Relaxed surfaces of Pd3Pt5Au4 (P4/mmm)

Miller indices refer to the conventional cell with roughly a = 4.0 Å, c = 12.1 Å. A slab's termination, or an adsorbate's site, needn't be the most stable one. Unless it was free, the lattice is the bulk crystal's, which may come from another functional.

A (001) slab (4 Au, 3 Pd and 5 Pt atoms, net moment 1.6 μB), relaxed in r2SCAN with the first 6 atoms held:
12
Lattice="3.9697 0 0 0 3.9697 0 0 0 24.2849" pbc="T T F"
Au 1.985 1.985 5.881
Pd 0 0 5.987
Pt 1.985 0 7.923
Pt 0 1.985 7.923
Pd 0 0 9.841
Pt 1.985 1.985 9.841
Pt 1.985 0 11.758
Pt 0 1.985 11.758
Pd 0 0 13.804
Au 1.985 1.985 13.777
Au 1.985 0 15.874
Au 0 1.985 15.874

A (001) slab with O added as an adsorbate (16 Au, 1 O, 12 Pd and 20 Pt atoms, net moment 7.1 μB), relaxed in r2SCAN with the first 24 atoms held:
49
Lattice="7.9394 0 0 0 7.9394 0 0 0 24.2849" pbc="T T F"
Au 1.985 0 5.912
Au 5.955 0 5.912
Au 0 1.985 5.912
Au 3.97 1.985 5.912
Au 1.985 3.97 5.912
Au 5.955 3.97 5.912
Au 0 5.955 5.912
Au 3.97 5.955 5.912
Pd 0 0 7.98
Pd 3.97 0 7.98
Au 1.985 1.985 8.007
Au 5.955 1.985 8.007
Pd 0 3.97 7.98
Pd 3.97 3.97 7.98
Au 1.985 5.955 8.007
Au 5.955 5.955 8.007
Pt 1.985 0 10.022
Pt 5.955 0 10.022
Pt 0 1.985 10.022
Pt 3.97 1.985 10.022
Pt 1.985 3.97 10.022
Pt 5.955 3.97 10.022
Pt 0 5.955 10.022
Pt 3.97 5.955 10.022
Pd 3.97 0.006 11.941
Pd 7.934 0.011 11.948
Pt 1.971 1.985 11.933
Pt 5.968 1.985 11.938
Pd 3.97 3.964 11.941
Pd 7.934 3.959 11.948
Pt 1.998 5.955 11.931
Pt 5.929 5.955 11.928
Pt 3.975 1.985 13.835
Pt 7.927 5.955 13.777
Pt 1.984 0.022 13.851
Pt 5.955 0.015 13.855
Pt 1.984 3.948 13.851
Pt 5.955 3.955 13.855
Pt 3.948 5.955 13.878
Pt 0.004 1.985 13.963
Pd 3.988 0.114 15.808
Pd 3.988 3.856 15.808
Pd 0.003 4.136 15.831
Pd 0.003 7.773 15.831
Au 1.95 1.985 15.925
Au 6.017 1.985 15.934
Au 2.196 5.955 15.9
Au 5.789 5.955 15.889
O 0.303 5.955 16.856

A (001) slab with O added as an adsorbate (16 Au, 1 O, 12 Pd and 20 Pt atoms, net moment 6.6 μB), relaxed in r2SCAN with the first 24 atoms held:
49
Lattice="7.9394 0 0 0 7.9394 0 0 0 24.2849" pbc="T T F"
Au 1.985 0 5.912
Au 5.955 0 5.912
Au 0 1.985 5.912
Au 3.97 1.985 5.912
Au 1.985 3.97 5.912
Au 5.955 3.97 5.912
Au 0 5.955 5.912
Au 3.97 5.955 5.912
Pd 0 0 7.98
Pd 3.97 0 7.98
Au 1.985 1.985 8.007
Au 5.955 1.985 8.007
Pd 0 3.97 7.98
Pd 3.97 3.97 7.98
Au 1.985 5.955 8.007
Au 5.955 5.955 8.007
Pt 1.985 0 10.022
Pt 5.955 0 10.022
Pt 0 1.985 10.022
Pt 3.97 1.985 10.022
Pt 1.985 3.97 10.022
Pt 5.955 3.97 10.022
Pt 0 5.955 10.022
Pt 3.97 5.955 10.022
Pd 0 0 11.939
Pt 1.986 1.986 11.93
Pt 5.946 1.984 11.931
Pd 3.971 3.971 11.947
Pd 7.938 3.97 11.946
Pt 1.984 5.946 11.931
Pt 5.959 5.959 11.937
Pd 3.97 7.938 11.946
Pt 1.979 0.009 13.848
Pt 0.009 1.979 13.848
Pt 5.961 3.97 13.84
Pt 3.97 5.961 13.84
Pt 5.978 0.008 13.86
Pt 3.949 1.987 13.864
Pt 1.987 3.949 13.864
Pt 0.008 5.978 13.86
Pd 0 0 15.844
Pd 4.016 4.016 15.785
Pd 7.93 3.981 15.772
Pd 3.981 7.93 15.772
Au 5.937 1.995 15.878
Au 1.995 5.937 15.878
Au 5.959 5.959 15.895
Au 2.106 2.106 15.995
O 0.969 0.969 17.188

A (001) slab with O2H added as an adsorbate (16 Au, 1 H, 2 O, 12 Pd and 20 Pt atoms, net moment 6.9 μB), relaxed in r2SCAN with the first 24 atoms held:
51
Lattice="7.9394 0 0 0 7.9394 0 0 0 24.2849" pbc="T T F"
Au 1.985 0 5.912
Au 5.955 0 5.912
Au 0 1.985 5.912
Au 3.97 1.985 5.912
Au 1.985 3.97 5.912
Au 5.955 3.97 5.912
Au 0 5.955 5.912
Au 3.97 5.955 5.912
Pd 0 0 7.98
Pd 3.97 0 7.98
Au 1.985 1.985 8.007
Au 5.955 1.985 8.007
Pd 0 3.97 7.98
Pd 3.97 3.97 7.98
Au 1.985 5.955 8.007
Au 5.955 5.955 8.007
Pt 1.985 0 10.022
Pt 5.955 0 10.022
Pt 0 1.985 10.022
Pt 3.97 1.985 10.022
Pt 1.985 3.97 10.022
Pt 5.955 3.97 10.022
Pt 0 5.955 10.022
Pt 3.97 5.955 10.022
Pd 3.969 0.011 11.936
Pd 7.937 0.003 11.948
Pt 1.975 1.982 11.932
Pt 5.967 1.986 11.934
Pd 3.97 3.962 11.938
Pd 7.938 3.964 11.948
Pt 1.98 5.955 11.93
Pt 5.942 5.953 11.943
Pt 5.969 0.014 13.839
Pt 3.97 1.984 13.832
Pt 5.977 3.957 13.84
Pt 3.934 5.963 13.834
Pt 1.975 0.008 13.86
Pt 0.012 1.992 13.911
Pt 1.975 3.956 13.852
Pt 0.019 5.96 13.864
Pd 7.918 0.02 15.85
Pd 4.014 0.09 15.786
Pd 4.013 3.879 15.779
Au 5.86 5.946 15.81
Au 1.984 1.991 15.915
Au 5.982 1.99 15.928
Pd 7.921 4.013 15.873
Au 2.204 5.957 15.88
O 0.84 5.291 17.449
O 0.141 6.532 17.803
H 7.226 6.19 18.117

A (001) slab with O2H added as an adsorbate (16 Au, 1 H, 2 O, 12 Pd and 20 Pt atoms, net moment 6.7 μB), relaxed in r2SCAN with the first 24 atoms held:
51
Lattice="7.9394 0 0 0 7.9394 0 0 0 24.2849" pbc="T T F"
Au 1.985 0 5.912
Au 5.955 0 5.912
Au 0 1.985 5.912
Au 3.97 1.985 5.912
Au 1.985 3.97 5.912
Au 5.955 3.97 5.912
Au 0 5.955 5.912
Au 3.97 5.955 5.912
Pd 0 0 7.98
Pd 3.97 0 7.98
Au 1.985 1.985 8.007
Au 5.955 1.985 8.007
Pd 0 3.97 7.98
Pd 3.97 3.97 7.98
Au 1.985 5.955 8.007
Au 5.955 5.955 8.007
Pt 1.985 0 10.022
Pt 5.955 0 10.022
Pt 0 1.985 10.022
Pt 3.97 1.985 10.022
Pt 1.985 3.97 10.022
Pt 5.955 3.97 10.022
Pt 0 5.955 10.022
Pt 3.97 5.955 10.022
Pd 3.973 0.002 11.939
Pt 1.981 1.981 11.933
Pt 5.958 1.991 11.933
Pd 0.002 3.968 11.947
Pd 3.969 3.966 11.942
Pt 1.994 5.955 11.938
Pt 5.952 5.953 11.934
Pd 7.938 7.937 11.94
Pt 3.97 1.982 13.836
Pt 1.981 3.97 13.838
Pt 1.971 7.935 13.845
Pt 7.937 1.953 13.859
Pt 5.953 3.979 13.854
Pt 3.986 5.952 13.862
Pt 7.927 5.965 13.866
Pt 5.957 7.932 13.856
Pd 3.952 0.044 15.775
Pd 7.937 0.073 15.842
Pd 0.017 3.931 15.765
Pd 3.929 3.924 15.789
Au 1.997 1.991 15.908
Au 5.935 2.004 15.892
Au 5.847 5.881 15.931
Au 2.017 5.962 15.868
O 7.107 6.97 17.451
O 0.123 6.033 18.027
H 0.56 6.604 18.676
